Relaxed structures from a DFT study of cleavage through a sheet of interstitial F in the (0001) plane of Ru (P63/mmc); 3.95 F per nm² or 1 per 4 primitive cells of the plane, neutral cell, cut between atomic planes 2.13 Å apart

They can include metastable forms, forms that only their symmetry keeps from distorting, and reference structures, such as a clean host or a free molecule. Many lattices were held, and may come from another functional. Learned potentials proposed many of the starting structures, and made any amorphous part.

A slab (1 F and 32 Ru atoms), relaxed in r2SCAN with the first 8 atoms held:
33
Lattice="5.4084 0 0 2.7042 4.6838 0 0 0 27.4" pbc="T T F"
Ru 1.352 0.78 12.641
Ru 4.056 0.78 12.641
Ru 2.704 3.122 12.641
Ru 5.408 3.122 12.641
Ru 2.704 1.561 14.771
Ru 5.408 1.561 14.771
Ru 4.056 3.903 14.771
Ru 6.76 3.903 14.771
Ru 2.705 1.561 6.337
Ru 5.408 1.561 6.337
Ru 4.056 3.902 6.337
Ru 6.76 3.902 6.335
Ru 1.352 0.78 8.38
Ru 4.056 0.781 8.383
Ru 2.705 3.121 8.383
Ru 5.407 3.121 8.383
Ru 2.703 1.56 10.519
Ru 5.409 1.56 10.519
Ru 4.056 3.903 10.519
Ru 6.76 3.903 10.509
Ru 1.351 0.78 16.878
Ru 4.055 0.782 16.895
Ru 2.705 3.121 16.895
Ru 5.406 3.121 16.895
Ru 2.698 1.559 19.043
Ru 5.411 1.559 19.044
Ru 4.054 3.908 19.043
Ru 6.759 3.904 19.015
Ru 1.353 0.779 21.097
Ru 4.055 0.797 21.06
Ru 2.715 3.116 21.06
Ru 5.393 3.115 21.06
F 1.378 0.765 23.037

A slab (1 F and 32 Ru atoms), relaxed in r2SCAN with the first 8 atoms held:
33
Lattice="5.4084 0 0 2.7042 4.6838 0 0 0 27.4" pbc="T T F"
Ru 1.353 0.78 12.641
Ru 4.058 0.78 12.641
Ru 2.705 3.122 12.641
Ru 5.41 3.122 12.641
Ru 2.705 1.561 14.771
Ru 5.41 1.561 14.771
Ru 4.058 3.903 14.771
Ru 6.762 3.903 14.771
Ru 2.706 1.562 6.336
Ru 5.413 1.563 6.336
Ru 4.058 3.903 6.338
Ru 6.763 3.903 6.336
Ru 1.355 0.782 8.38
Ru 4.059 0.781 8.383
Ru 2.705 3.122 8.38
Ru 5.411 3.123 8.38
Ru 2.706 1.561 10.514
Ru 5.41 1.561 10.514
Ru 4.058 3.903 10.519
Ru 6.762 3.903 10.514
Ru 1.353 0.776 16.886
Ru 4.057 0.78 16.895
Ru 2.708 3.124 16.886
Ru 5.406 3.124 16.886
Ru 2.71 1.558 19.021
Ru 5.404 1.558 19.021
Ru 6.761 3.908 19.021
Ru 4.057 3.903 19.085
Ru 1.352 0.824 21.074
Ru 4.057 0.78 21.051
Ru 2.669 3.101 21.074
Ru 5.447 3.099 21.074
F 6.749 2.335 22.745

A periodic cell of the crystal with a sheet of the guest (Ru32F), relaxed in r2SCAN:
{"group": "P-3m1", "cell": {"a": 5.408, "c": 17.388}, "sites": [["F", "1b", 0, 0, 0.5], ["Ru", "2d", "1/3", "2/3", 0.1841], ["Ru", "2d", "1/3", "2/3", 0.4361], ["Ru", "2d", "1/3", "2/3", 0.6968], ["Ru", "2d", "1/3", "2/3", 0.9391], ["Ru", "6i", 0.1659, 0.3319, 0.8168], ["Ru", "6i", 0.167, 0.3341, 0.061], ["Ru", "6i", 0.1685, 0.337, 0.3063], ["Ru", "6i", 0.1813, 0.3626, 0.5773]]}

A periodic cell of the crystal with a sheet of the guest (Ru32F), relaxed in r2SCAN:
{"group": "P3m1", "cell": {"a": 5.408, "c": 17.427}, "sites": [["F", "1b", "1/3", "2/3", 0.979], ["Ru", "1a", 0, 0, 0.1919], ["Ru", "1a", 0, 0, 0.4409], ["Ru", "1a", 0, 0, 0.6836], ["Ru", "1a", 0, 0, 0.9383], ["Ru", "1b", "1/3", "2/3", 0.092], ["Ru", "1b", "1/3", "2/3", 0.3176], ["Ru", "1b", "1/3", "2/3", 0.5624], ["Ru", "1b", "1/3", "2/3", 0.8072], ["Ru", "3d", 0.0002, 0.5001, 0.4387], ["Ru", "3d", 0.0011, 0.5006, 0.6836], ["Ru", "3d", 0.3285, 0.1643, 0.8034], ["Ru", "3d", 0.3294, 0.1647, 0.3175], ["Ru", "3d", 0.3339, 0.1669, 0.561], ["Ru", "3d", 0.3396, 0.1698, 0.0669], ["Ru", "3d", 0.5074, 0.0149, 0.197], ["Ru", "3d", 0.5191, 0.0382, 0.9248]]}
